Relaxed point defects in Tl4Sr3O5 (C2/m)

Each is one defect in a periodic cell, named by the atoms that it adds and removes. Nearby atoms may have rearranged, and its site needn't be the most stable one. Unless it was free, the lattice is the bulk crystal's, which may come from another functional.

O in place of one Sr atom (O31Sr17Tl24, charge +2), loosely relaxed in r2SCAN+rVV10:
72
Lattice="9.1788 -5.3261 -0.0128 9.1788 5.3261 -0.0128 -1.5362 0 14.8637" pbc="T T T"
O 6.042 -1.786 0.412
O 15.184 -0.001 0.388
O 6.042 1.78 0.415
Tl 10.847 -3.511 0.694
Tl 10.847 3.518 0.694
Tl 10.83 0.003 0.828
Sr 13.909 -1.771 1.592
Sr 4.735 -0.003 1.589
Sr 13.909 1.77 1.591
Tl 16.943 0 2.197
Tl 7.79 -1.764 2.395
Tl 7.797 1.761 2.395
O 3.433 -1.824 2.758
O 12.489 0.001 2.809
O 3.434 1.821 2.757
Tl 1.819 0.002 3.508
O 6.394 0.002 3.501
O 6.393 -3.609 3.559
O 6.396 3.608 3.557
Tl 11.217 -1.879 3.941
Tl 11.213 1.882 3.944
Sr 14.094 -0.004 4.725
Sr 5.084 -1.72 4.775
Sr 5.084 1.724 4.777
Tl 7.875 -3.878 5.416
Tl 7.873 3.873 5.417
O 3.24 0.001 5.466
Tl 8.186 -0.003 5.616
O 12.964 -1.818 6.009
O 12.965 1.818 6.005
O 7.028 -2.148 6.315
O 7.027 2.143 6.317
O 4.311 0.003 6.544
O 15.673 -0.001 6.622
Sr 11.545 0 7.107
Sr 2.49 -1.734 7.173
Sr 2.491 1.735 7.176
Sr 5.512 -3.428 7.895
Sr 5.51 3.426 7.891
O 10.324 -1.801 8.277
O 1.157 0.001 8.328
O 10.324 1.801 8.275
Tl 8.696 0.007 9.034
Tl 8.838 -3.548 9.121
O 13.276 -0.001 9.082
Tl 8.837 3.556 9.119
O 4.018 -1.929 9.247
O 4.022 1.93 9.256
Sr 11.737 -1.731 10.246
Sr 2.717 -0.001 10.195
Sr 11.743 1.731 10.244
Tl 5.59 -1.775 10.982
Tl 14.753 -0.007 11.04
Tl 5.584 1.762 10.991
O 10.435 -3.564 11.388
O 10.437 3.566 11.389
O 10.354 0.004 11.466
O 13.446 -1.754 12.148
O 4.316 -0.001 12.146
O 13.445 1.738 12.148
Tl 9.009 -1.788 12.429
Tl -0.094 0.003 12.38
Tl 9.022 1.796 12.423
Sr 2.921 -1.782 13.34
Sr 2.917 1.778 13.343
Sr 12.053 -0.003 13.37
Tl 5.962 -3.543 14.116
Tl 5.963 3.527 14.118
Tl 5.98 -0.007 14.152
O 1.54 -0.003 14.42
O 10.721 -1.789 14.468
O 10.717 1.786 14.46

O in place of one Sr atom (O31Sr17Tl24, charge -2), loosely relaxed in r2SCAN+rVV10:
72
Lattice="9.1788 -5.3261 -0.0128 9.1788 5.3261 -0.0128 -1.5362 0 14.8637" pbc="T T T"
O 6.07 -1.771 0.384
O 15.209 -0.001 0.354
O 6.068 1.768 0.384
Tl 10.887 -3.514 0.682
Tl 10.886 3.516 0.682
Tl 10.886 0.002 0.809
Sr 13.945 -1.782 1.574
Sr 4.742 -0.002 1.572
Sr 13.947 1.78 1.576
Tl 16.889 -0.001 2.343
Tl 7.787 -1.765 2.476
Tl 7.79 1.765 2.475
O 3.4 -1.816 2.688
O 3.401 1.813 2.689
O 12.616 0 2.761
O 6.358 -3.537 3.504
Tl 1.756 0.002 3.486
O 6.339 0.001 3.476
O 6.357 3.536 3.503
Tl 11.252 -1.802 3.915
Tl 11.252 1.805 3.917
Sr 14.278 0 4.738
Sr 5.063 -1.714 4.778
Sr 5.063 1.715 4.777
O 3.084 -0.007 5.432
Tl 8.17 -3.607 5.621
Tl 8.173 3.603 5.623
Tl 8.05 -0.004 5.886
O 12.941 -1.792 5.954
O 12.944 1.794 5.957
O 6.792 -1.962 6.436
O 6.793 1.957 6.435
O 4.188 0.005 6.492
O 15.83 -0.003 6.612
Sr 11.518 0.001 7.085
Sr 2.431 -1.744 7.157
Sr 2.426 1.742 7.151
Sr 5.505 -3.436 7.863
Sr 5.502 3.426 7.86
O 10.278 -1.782 8.285
O 1.13 -0.001 8.343
O 10.278 1.782 8.286
O 13.178 -0.004 8.962
O 3.939 -1.937 9.143
O 3.934 1.932 9.14
Tl 8.845 -3.559 9.206
Tl 8.721 0 9.181
Tl 8.844 3.558 9.205
Sr 11.775 -1.732 10.219
Sr 2.761 -0.001 10.16
Sr 11.776 1.729 10.219
Tl 5.632 -1.761 10.901
Tl 5.629 1.762 10.902
Tl 14.787 0 10.964
O 10.473 -3.562 11.367
O 10.391 -0.002 11.435
O 10.474 3.558 11.367
O 13.417 -1.745 12.157
O 4.285 0.001 12.158
O 13.418 1.745 12.157
Tl -0.117 -0.003 12.422
Tl 9.014 -1.79 12.457
Tl 9.019 1.787 12.458
Sr 2.921 -1.776 13.303
Sr 12.054 0.002 13.328
Sr 2.92 1.776 13.303
Tl 5.946 -3.55 14.089
Tl 5.967 -0.001 14.119
Tl 5.946 3.547 14.091
O 10.774 -1.782 14.498
O 1.604 0 14.478
O 10.776 1.785 14.501

O in place of one Sr atom (O31Sr17Tl24, charge -4), loosely relaxed in r2SCAN+rVV10:
72
Lattice="9.1788 -5.3261 -0.0128 9.1788 5.3261 -0.0128 -1.5362 0 14.8637" pbc="T T T"
O 6.597 -2.094 0.188
O 3.962 -0.792 0.223
O 15.263 -0.01 0.395
O 6.19 1.911 0.401
Tl 11.025 4.076 0.606
Tl 10.955 0.179 0.752
Tl 10.604 -3.151 1.001
Sr 13.868 2.261 1.455
Sr 13.938 -1.764 1.586
Tl 16.9 0.095 2.305
Tl 7.832 -1.67 2.41
Tl 7.769 1.774 2.37
O 12.583 0.118 2.703
O 3.291 1.99 2.898
O 3.245 -1.874 3.108
O 6.355 -3.445 3.484
O 6.37 3.616 3.556
Tl 2.051 0.055 3.816
O 6.605 0.082 3.807
Tl 11.176 -1.655 3.92
Tl 11.124 1.764 3.918
Sr 14.197 0.098 4.62
Sr 5.051 1.784 4.636
Sr 5.091 -1.676 4.681
Tl 8.048 -3.482 5.618
Tl 8.024 3.603 5.561
Tl 8.108 0.072 5.69
O 12.909 -1.749 5.931
O 3.772 0.034 6.004
O 12.935 1.788 5.997
O 15.764 0.025 6.526
O 6.589 -1.803 6.635
O 6.581 1.84 6.599
Sr 11.458 -3.56 7.006
Sr 11.397 -0.004 6.987
Sr 11.486 3.557 6.99
Sr 5.407 -3.571 7.834
Sr 5.372 3.573 7.802
Sr 5.458 0.023 7.856
O 10.265 -1.815 8.28
O 1.094 -0.026 8.272
O 10.276 1.794 8.252
O 13.055 -0.04 8.833
O 3.999 -1.77 8.934
O 3.944 1.75 8.905
Tl 8.777 3.485 9.117
Tl 8.8 -3.586 9.206
Tl 8.853 -0.063 9.341
Sr 11.834 1.725 10.126
Sr 11.792 -1.856 10.202
Sr 2.621 -0.029 10.227
Tl 14.811 -0.131 10.857
Tl 5.699 -1.825 10.993
Tl 5.606 1.693 11.082
O 10.389 -3.608 11.223
O 10.546 -0.019 11.276
O 10.62 3.462 11.379
O 13.498 -1.881 12.049
O 13.545 1.586 11.97
Tl -0.4 -0.153 12.09
O 4.233 -0.078 12.162
Tl 9.176 1.681 12.48
Tl 9.055 -2.147 12.679
Sr 3.105 -2.015 13.247
Sr 12.149 -0.201 13.291
Sr 2.7 1.289 13.813
Tl 6.156 -3.85 14.011
O 0.285 0.864 14.024
Tl 6.035 3.457 14.109
Tl 5.996 -0.054 14.18
O 10.877 1.578 14.346
O 10.804 -1.816 14.549

O in place of one Sr atom (O31Sr17Tl24, charge -1, atomic moments summing to 0.8 μB), loosely relaxed in r2SCAN+rVV10:
72
Lattice="9.1788 -5.3261 -0.0128 9.1788 5.3261 -0.0128 -1.5362 0 14.8637" pbc="T T T"
O 6.061 -1.769 0.408
O 15.205 -0.002 0.374
O 6.061 1.766 0.407
Tl 10.874 -3.517 0.676
Tl 10.876 3.52 0.677
Tl 10.88 0.001 0.8
Sr 13.926 -1.782 1.571
Sr 4.754 -0.002 1.59
Sr 13.927 1.78 1.571
Tl 16.899 -0.001 2.307
Tl 7.778 -1.775 2.452
Tl 7.778 1.774 2.452
O 3.387 -1.827 2.725
O 3.386 1.826 2.727
O 12.606 -0.001 2.784
O 6.366 -3.538 3.503
Tl 1.736 0.001 3.494
O 6.365 3.538 3.503
O 6.365 0 3.593
Tl 11.253 -1.783 3.925
Tl 11.252 1.784 3.924
Sr 5 -1.757 4.736
Sr 14.292 0 4.731
Sr 5 1.756 4.735
O 3.127 -0.002 5.412
Tl 8.2 -3.662 5.566
Tl 8.199 3.66 5.564
O 12.968 -1.789 5.969
Tl 7.714 -0.002 5.953
O 12.969 1.789 5.971
O 6.819 -1.945 6.426
O 6.82 1.942 6.425
O 4.231 0 6.465
O 15.854 -0.001 6.603
Sr 11.53 0 7.075
Sr 2.445 -1.745 7.154
Sr 2.444 1.743 7.152
Sr 5.502 -3.461 7.884
Sr 5.503 3.456 7.884
O 10.295 -1.784 8.268
O 1.152 -0.001 8.336
O 10.295 1.782 8.268
O 13.202 -0.003 8.945
O 3.957 -1.938 9.133
O 3.955 1.934 9.131
Tl 8.863 -3.568 9.218
Tl 8.769 0 9.186
Tl 8.862 3.568 9.218
Sr 11.785 -1.739 10.224
Sr 2.77 -0.001 10.171
Sr 11.784 1.735 10.223
Tl 5.642 -1.758 10.897
Tl 5.639 1.76 10.9
Tl 14.802 0 10.985
O 10.481 -3.564 11.358
O 10.39 -0.002 11.411
O 10.482 3.56 11.358
O 13.414 -1.739 12.162
O 4.291 0.001 12.159
O 13.415 1.739 12.162
Tl 9.002 -1.793 12.447
Tl -0.112 -0.002 12.421
Tl 9.004 1.79 12.448
Sr 2.925 -1.77 13.309
Sr 12.049 0 13.336
Sr 2.924 1.77 13.308
Tl 5.942 -3.55 14.074
Tl 5.958 -0.002 14.108
Tl 5.943 3.547 14.075
O 10.763 -1.791 14.497
O 1.618 0.001 14.51
O 10.765 1.792 14.497

O in place of one Sr atom (O31Sr17Tl24, charge -3, atomic moments summing to 0.9 μB), relaxed in r2SCAN+rVV10:
72
Lattice="9.1788 -5.3261 -0.0128 9.1788 5.3261 -0.0128 -1.5362 0 14.8637" pbc="T T T"
O 6.386 -2.022 0.224
O 3.956 -0.415 0.296
O 6.247 1.939 0.311
O 15.242 0.002 0.418
Tl 10.941 0.114 0.773
Tl 11.044 3.818 0.759
Tl 10.707 -3.366 0.854
Sr 13.943 1.978 1.526
Sr 13.94 -1.858 1.566
Tl 16.938 0.019 2.341
Tl 7.825 -1.697 2.382
Tl 7.804 1.742 2.371
O 12.615 0.045 2.708
O 3.283 1.959 2.918
O 3.313 -1.934 3.02
O 6.397 -3.517 3.514
O 6.386 3.559 3.534
Tl 2.091 0.014 3.801
O 6.633 0.029 3.77
Tl 11.174 -1.702 3.898
Tl 11.169 1.748 3.903
Sr 14.221 0.026 4.643
Sr 5.073 1.742 4.64
Sr 5.104 -1.716 4.671
Tl 8.048 -3.532 5.614
Tl 8.035 3.553 5.594
Tl 8.11 0.024 5.676
O 12.917 -1.771 5.936
O 3.759 0.005 5.976
O 12.928 1.766 5.965
O 15.774 -0.003 6.549
O 6.603 -1.813 6.628
O 6.587 1.808 6.604
Sr 11.469 -3.562 7
Sr 11.414 -0.011 6.986
Sr 11.48 3.54 6.994
Sr 5.393 -3.571 7.817
Sr 5.429 -0.001 7.832
Sr 5.382 3.548 7.81
O 10.261 -1.804 8.269
O 1.078 -0.021 8.253
O 10.261 1.776 8.264
O 3.97 -1.783 8.939
O 13.066 -0.024 8.862
O 3.952 1.748 8.922
Tl 8.799 -3.561 9.176
Tl 8.822 -0.031 9.248
Tl 8.787 3.515 9.168
Sr 11.798 -1.826 10.18
Sr 2.594 -0.018 10.186
Sr 11.801 1.745 10.153
Tl 14.778 -0.077 10.922
Tl 5.64 -1.807 11.02
Tl 5.601 1.732 11.079
O 10.443 -3.549 11.278
O 10.497 -0.032 11.34
O 10.52 3.494 11.342
O 13.429 -1.859 12.106
Tl -0.385 -0.011 12.127
O 4.214 -0.039 12.117
O 13.471 1.688 12.051
Tl 9.083 -1.849 12.503
Tl 9.103 1.773 12.497
Sr 2.994 -1.86 13.318
Sr 12.132 -0.094 13.325
Sr 2.785 1.54 13.572
Tl 6.091 -3.701 14.065
O 0.625 0.424 14.067
Tl 6.031 3.539 14.091
Tl 5.932 -0.021 14.197
O 10.837 1.711 14.414
O 10.777 -1.782 14.503

O in place of one Tl atom (O31Sr18Tl23, charge +1), loosely relaxed in r2SCAN+rVV10:
72
Lattice="9.1788 -5.3261 -0.0128 9.1788 5.3261 -0.0128 -1.5362 0 14.8637" pbc="T T T"
O 6.081 -1.77 0.34
O 6.073 1.791 0.331
O 15.28 0.004 0.363
Tl 10.843 -3.518 0.696
Tl 10.879 0.025 0.715
Tl 10.859 3.563 0.695
Sr 13.956 -1.772 1.52
Sr 4.71 0.01 1.479
Sr 13.989 1.791 1.535
Tl 17.013 -0.023 2.401
Tl 7.792 1.735 2.404
Tl 7.81 -1.718 2.457
O 12.623 0.021 2.731
O 3.471 -1.784 2.806
O 3.419 1.808 2.771
O 6.355 0.017 3.247
O 6.435 3.545 3.439
O 6.47 -3.556 3.492
Tl 11.292 -1.761 3.831
Tl 2.132 0.009 3.876
Tl 11.325 1.804 3.851
Sr 5.233 -1.73 4.702
Sr 14.296 -0.013 4.674
Sr 5.218 1.739 4.695
Tl 8.183 -3.759 5.666
O 12.82 -1.742 5.812
O 12.896 1.794 5.847
Tl 8.075 3.388 5.783
O 3.778 0.004 5.879
O 7.124 -0.873 6.127
O 15.785 0.007 6.586
O 6.501 2.033 6.682
O 6.655 -2.049 6.806
Sr 11.326 0.021 6.94
Sr 11.505 -3.54 7.003
Sr 2.307 -1.736 7.011
Sr 5.563 0.073 7.764
Sr 14.523 -1.692 7.866
Sr 14.501 1.698 7.883
O 10.231 -1.779 8.224
O 1.066 0.031 8.238
O 10.223 1.821 8.222
O 3.961 -1.759 8.924
O 12.984 0.037 8.877
O 3.954 1.8 8.936
Tl 8.786 -3.519 9.142
Tl 8.756 0.029 9.096
Tl 8.774 3.586 9.173
Sr 11.741 -1.75 10.145
Sr 2.618 0.018 10.137
Sr 11.728 1.798 10.148
Tl 5.596 -1.76 10.948
Tl 14.756 0.017 10.987
Tl 5.602 1.79 10.961
O 10.417 -3.535 11.31
O 10.414 0.022 11.345
O 10.422 3.579 11.325
O 13.418 -1.748 12.083
O 4.24 0.019 12.088
O 13.412 1.782 12.079
Tl 9.003 -1.751 12.416
Tl -0.175 0.02 12.406
Tl 9.007 1.796 12.42
Sr 2.883 -1.761 13.267
Sr 12.063 0.019 13.285
Sr 2.874 1.796 13.263
Tl 5.983 -3.535 14.09
Tl 5.97 0.002 14.071
Tl 5.978 3.55 14.088
O 1.545 0.018 14.417
O 10.773 -1.76 14.467
O 10.788 1.799 14.486

O in place of one Tl atom (O31Sr18Tl23, charge -1), loosely relaxed in r2SCAN+rVV10:
72
Lattice="9.1788 -5.3261 -0.0128 9.1788 5.3261 -0.0128 -1.5362 0 14.8637" pbc="T T T"
O 15.278 0.003 0.346
O 6.025 -1.764 0.394
O 6.031 1.728 0.398
Tl 10.888 -0.011 0.689
Tl 10.839 -3.53 0.76
Tl 10.808 3.503 0.774
Sr 13.96 -1.778 1.521
Sr 13.941 1.759 1.526
Sr 4.733 -0.017 1.59
Tl 7.771 -1.781 2.384
Tl 16.974 -0.014 2.377
Tl 7.777 1.763 2.355
O 12.601 -0.016 2.717
O 3.396 1.774 2.735
O 3.393 -1.8 2.757
O 6.38 -3.569 3.499
O 6.371 -0.021 3.515
O 6.387 3.546 3.496
Tl 11.218 -1.785 3.847
Tl 2.034 -0.014 3.9
Tl 11.213 1.752 3.855
Sr 5.046 -1.805 4.697
Sr 14.218 -0.011 4.672
Sr 5.046 1.767 4.677
Tl 8.035 -0.022 5.621
Tl 8.065 3.532 5.643
Tl 8.058 -3.565 5.658
O 12.874 -1.811 5.863
O 3.722 -0.014 5.937
O 12.871 1.774 5.883
O 15.788 -0.018 6.549
O 6.59 -1.811 6.587
O 6.597 1.766 6.56
Sr 11.442 -3.558 7.037
Sr 11.393 -0.021 6.968
Sr 11.453 3.529 7.042
Sr 5.436 -0.011 7.846
Sr 5.397 3.557 7.842
Sr 14.583 1.708 7.883
O 10.256 -1.809 8.315
O 1.085 -0.018 8.286
O 10.254 1.774 8.306
O 13.04 -0.047 8.66
O 3.985 -1.779 8.927
O 3.957 1.756 8.906
Tl 8.81 -3.55 9.238
Tl 8.823 -0.018 9.242
Tl 8.795 3.526 9.224
Sr 11.931 -1.727 10.171
Sr 2.629 -0.011 10.189
Sr 11.912 1.715 10.154
Tl 5.691 -1.727 11.009
Tl 5.598 1.801 11.035
O 10.448 -3.556 11.319
O 10.492 -0.006 11.328
O 10.438 3.536 11.32
O 13.856 0.888 11.532
O 13.387 -2.032 12.199
O 4.217 -0.022 12.155
O 13.32 2.07 12.259
Tl 9.096 -1.767 12.431
Tl -0.236 -0.003 12.371
Tl 9.065 1.743 12.43
Sr 12.221 -0.033 13.193
Sr 2.826 1.721 13.332
Sr 2.763 -1.712 13.36
Tl 5.935 3.536 13.964
Tl 6.005 -3.557 14.102
Tl 5.916 -0.014 14.115
O 10.786 -1.764 14.471
O 10.771 1.741 14.467
O 1.459 -0.014 14.559

O in place of one Tl atom (O31Sr18Tl23, charge -3), loosely relaxed in r2SCAN+rVV10:
72
Lattice="9.1788 -5.3261 -0.0128 9.1788 5.3261 -0.0128 -1.5362 0 14.8637" pbc="T T T"
O 5.967 -1.745 0.402
O 15.201 -0.002 0.391
O 5.969 1.743 0.401
Tl 10.81 -3.586 0.748
Tl 10.84 0.001 0.704
Tl 10.807 3.589 0.746
Sr 13.89 -1.788 1.563
Sr 4.74 0 1.648
Sr 13.89 1.786 1.563
Tl 7.779 -1.783 2.387
Tl 16.941 0.002 2.384
Tl 7.778 1.786 2.384
O 12.592 -0.002 2.714
O 3.415 -1.761 2.815
O 3.415 1.76 2.817
O 6.369 -3.554 3.493
O 6.37 3.557 3.494
O 6.407 0.002 3.588
Tl 11.187 -1.79 3.843
Tl 11.189 1.788 3.841
Tl 2.072 -0.001 3.946
Sr 14.205 0.002 4.692
Sr 5.08 -1.803 4.759
Sr 5.08 1.804 4.759
Tl 8.086 -3.551 5.711
O 12.774 -1.8 5.722
Tl 8.044 -0.001 5.666
O 12.772 1.803 5.722
Tl 8.082 3.553 5.711
O 3.793 0.002 6.001
O 15.804 0.003 6.503
O 6.618 -1.813 6.65
O 6.619 1.813 6.651
Sr 11.427 0 6.9
Sr 2.369 -1.8 7.106
Sr 2.368 1.801 7.106
Sr 5.475 -0.001 7.932
Sr 5.619 -3.698 8.144
Sr 5.618 3.699 8.143
O 10.346 -1.728 8.246
O 10.348 1.728 8.247
O 1.142 0 8.276
O 12.998 0 8.616
O 4.026 -1.784 8.987
O 4.025 1.781 8.987
Tl 8.892 0.002 9.183
Tl 8.894 -3.479 9.26
Tl 8.89 3.483 9.259
O 15.632 -0.002 9.746
Sr 11.945 -1.696 10.139
Sr 11.947 1.695 10.139
Sr 2.553 -0.001 10.246
Tl 5.571 -1.808 11.126
Tl 5.568 1.809 11.125
O 10.52 -3.398 11.226
O 10.521 3.398 11.227
O 10.519 -0.001 11.324
Tl 16.539 0.004 11.683
O 4.146 -0.001 12.192
O 13.358 -1.925 12.267
Tl 9.068 -1.808 12.344
Tl 9.068 1.809 12.341
O 13.361 1.925 12.265
Sr 2.713 -1.732 13.327
Sr 12.12 0.001 13.263
Sr 2.712 1.73 13.326
Tl 5.856 -3.495 14.106
Tl 5.851 -0.001 14.117
Tl 5.855 3.494 14.103
O 10.737 -1.754 14.499
O 10.736 1.755 14.499
O 1.534 0 14.706

O in place of one Tl atom (O31Sr18Tl23, charge -2, atomic moments summing to 0.8 μB), loosely relaxed in r2SCAN+rVV10:
72
Lattice="9.1788 -5.3261 -0.0128 9.1788 5.3261 -0.0128 -1.5362 0 14.8637" pbc="T T T"
O 5.984 -1.779 0.395
O 15.185 0 0.377
O 5.947 1.758 0.385
Tl 10.811 0.015 0.72
Tl 10.788 3.573 0.744
Tl 10.786 -3.577 0.8
Sr 13.884 -1.784 1.541
Sr 13.871 1.77 1.546
Sr 4.726 -0.014 1.614
Tl 7.773 1.769 2.338
Tl 7.769 -1.795 2.375
Tl 16.94 -0.011 2.357
O 3.403 -1.784 2.813
O 12.581 -0.028 2.761
O 3.411 1.767 2.83
O 6.355 -3.576 3.488
O 6.371 3.533 3.491
O 6.397 -0.033 3.551
Tl 11.225 -1.796 3.881
Tl 2.054 -0.038 3.922
Tl 11.191 1.754 3.862
Sr 5.072 -1.823 4.744
Sr 14.237 -0.025 4.698
Sr 5.1 1.754 4.733
Tl 8.057 -0.038 5.646
Tl 8.073 -3.583 5.665
Tl 8.078 3.519 5.671
O 12.807 1.748 5.79
O 12.927 -1.825 5.916
O 3.763 -0.03 5.972
O 6.622 -1.843 6.628
O 15.809 -0.051 6.562
O 6.627 1.735 6.634
Sr 11.476 -0.02 6.986
Sr 2.349 1.738 7.055
Sr 11.528 3.487 7.069
Sr 5.451 -0.064 7.917
Sr 5.447 3.535 7.914
Sr 5.564 -3.675 8.059
O 10.292 -1.749 8.237
O 1.107 -0.077 8.257
O 10.29 1.735 8.297
O 13.083 -0.067 8.755
O 4.002 -1.84 8.929
O 3.953 1.724 8.945
Tl 8.945 -3.539 9.055
Tl 8.847 0.01 9.238
Tl 8.857 3.46 9.262
O 7.004 -3.965 10.102
Sr 11.87 -1.772 10.156
Sr 2.592 -0.063 10.215
Sr 11.946 1.686 10.178
Tl 5.753 -1.974 11.092
Tl 5.495 1.769 11.132
O 10.287 -3.529 11.188
O 10.461 3.409 11.224
O 10.469 -0.03 11.313
Tl 8.24 -5.068 11.935
O 13.249 -1.935 12.228
O 4.029 0.116 12.228
O 13.339 1.91 12.259
Tl 8.993 -1.697 12.389
Tl 9.022 1.838 12.38
Sr 2.731 -1.713 13.318
Sr 12.092 0.005 13.264
Sr 2.625 1.752 13.351
Tl 5.82 -3.542 14.042
Tl 5.785 0.008 14.044
Tl 5.802 3.521 13.994
O 10.668 -1.72 14.517
O 10.701 1.77 14.486
O 1.48 -0.004 14.703

Sr in place of one O atom (O29Sr19Tl24, charge +2), loosely relaxed in r2SCAN+rVV10:
72
Lattice="9.1788 -5.3261 -0.0128 9.1788 5.3261 -0.0128 -1.5362 0 14.8637" pbc="T T T"
O 6.068 -1.736 0.305
O 15.266 0.037 0.287
O 6.105 1.814 0.295
Tl 10.89 -3.456 0.823
Tl 10.885 -0.028 0.801
Tl 10.853 3.592 0.775
Sr 13.961 -1.752 1.489
Sr 4.814 0.044 1.533
Sr 13.933 1.826 1.472
Tl 16.977 0.16 2.133
Tl 7.857 1.768 2.273
Tl 7.84 -1.749 2.363
O 3.411 -1.723 2.701
O 12.638 0.039 2.678
O 3.48 1.803 2.75
O 6.364 -3.515 3.414
O 6.368 3.618 3.388
O 6.445 0.051 3.497
Tl 11.221 -1.781 3.818
Tl 2.099 0.051 3.834
Tl 11.205 1.827 3.804
Sr 5.096 -1.737 4.634
Sr 14.178 0.055 4.563
Sr 5.138 1.825 4.709
Tl 8.114 3.833 4.901
Tl 8.066 -3.36 5.485
Tl 8.101 0.025 5.504
O 12.884 -1.743 5.861
O 3.772 0.057 5.887
O 12.983 1.746 5.901
O 6.534 -1.734 6.593
O 6.603 1.974 6.793
Sr 11.311 -3.601 6.915
Sr 2.42 -1.757 6.924
Sr 11.354 -0.003 6.918
Sr 14.231 -1.814 7.838
Sr 5.406 0.054 7.822
Sr 8.503 3.181 7.79
Sr 5.322 -3.449 7.863
O 0.923 -0.136 8.094
O 10.243 1.748 8.088
O 10.136 -1.827 8.204
O 3.896 -1.759 8.886
O 13.006 0.045 8.883
O 3.759 1.764 8.869
Tl 8.669 -3.695 9.032
Tl 8.722 -0.13 9.17
Sr 2.422 -0.031 10.1
Sr 11.601 1.805 10.113
Sr 11.622 -1.795 10.151
Tl 8.14 3.686 10.796
Tl 5.536 -1.738 10.936
Tl 14.597 0.111 10.88
Tl 5.437 1.719 10.889
O 10.393 -3.573 11.397
O 10.378 -0.002 11.351
O 10.397 3.562 11.455
O 13.378 -1.757 11.996
O 4.155 0.016 12.017
O 13.319 1.813 12.035
Tl 8.96 -1.768 12.471
Tl 9.063 1.577 12.705
Tl -0.091 0.27 12.793
Sr 12.071 0 13.25
Sr 2.872 -1.744 13.264
Sr 2.92 1.815 13.267
Tl 5.954 -3.482 14.008
Tl 5.969 3.575 13.992
Tl 5.973 0.007 14.057
O 10.746 1.765 14.436
O 10.757 -1.758 14.46
O 1.601 0.075 14.49

Sr in place of one O atom (O29Sr19Tl24, charge +4), loosely relaxed in r2SCAN+rVV10:
72
Lattice="9.1788 -5.3261 -0.0128 9.1788 5.3261 -0.0128 -1.5362 0 14.8637" pbc="T T T"
O 15.218 -0.056 0.313
O 6.086 -1.856 0.374
O 6.011 1.743 0.392
Tl 10.808 -3.606 0.787
Tl 10.805 0.022 0.834
Tl 10.851 3.434 0.836
Sr 13.862 -1.801 1.541
Sr 4.726 -0.053 1.531
Sr 13.907 1.714 1.543
Tl 16.948 -0.091 2.341
Tl 7.789 -1.76 2.37
Tl 7.77 1.721 2.443
O 3.335 -1.83 2.689
O 12.493 -0.032 2.708
O 3.327 1.737 2.697
O 6.338 -3.587 3.496
O 6.337 -0.035 3.486
O 6.345 3.533 3.48
Tl 11.13 -1.843 3.794
Tl 11.129 1.793 3.791
Tl 1.944 -0.013 3.864
Sr 4.938 -1.786 4.626
Sr 4.99 1.751 4.622
Sr 14.135 -0.041 4.663
Tl 7.936 -3.636 5.245
Tl 7.915 -0.046 5.514
Tl 8.01 3.543 5.538
O 3.686 -0.015 5.907
O 12.814 1.74 5.933
O 12.87 -1.739 5.961
O 6.509 -1.782 6.488
O 6.532 1.729 6.523
Sr 11.073 0.044 6.616
O 15.674 -0.021 6.57
Sr 2.358 1.784 6.987
Sr 11.367 3.555 6.971
Sr 5.362 -3.462 7.651
Sr 5.456 3.415 7.703
Sr 5.347 -0.035 7.801
Tl 8.606 -3.273 8.099
O 10.305 -1.642 8.117
O 1.004 0.04 8.209
O 10.182 1.777 8.236
O 3.858 -1.845 8.921
O 3.906 1.816 8.943
Tl 8.715 3.712 9.122
Tl 8.69 0.111 9.162
Sr 11.512 -1.891 10.205
Sr 2.505 0.002 10.155
Sr 11.583 1.853 10.21
Tl 8.204 -3.763 10.877
Tl 5.494 -1.786 10.882
Tl 5.493 1.73 10.94
O 10.366 -0.006 11.347
O 10.381 -3.574 11.429
O 10.42 3.545 11.396
Sr 14.939 -0.225 11.687
O 13.418 1.605 11.925
O 13.259 -1.794 11.973
O 4.194 -0.022 12.07
Tl 8.934 1.722 12.486
Tl 8.989 -1.555 12.764
Tl -0.092 -0.413 12.895
Sr 2.965 -1.866 13.286
Sr 11.964 -0.021 13.305
Sr 2.856 1.743 13.297
Tl 5.95 -0.042 14.065
Tl 5.975 -3.534 14.269
O 1.602 -0.106 14.448
Tl 5.935 3.346 14.361
O 10.685 -1.792 14.47
O 10.726 1.755 14.486
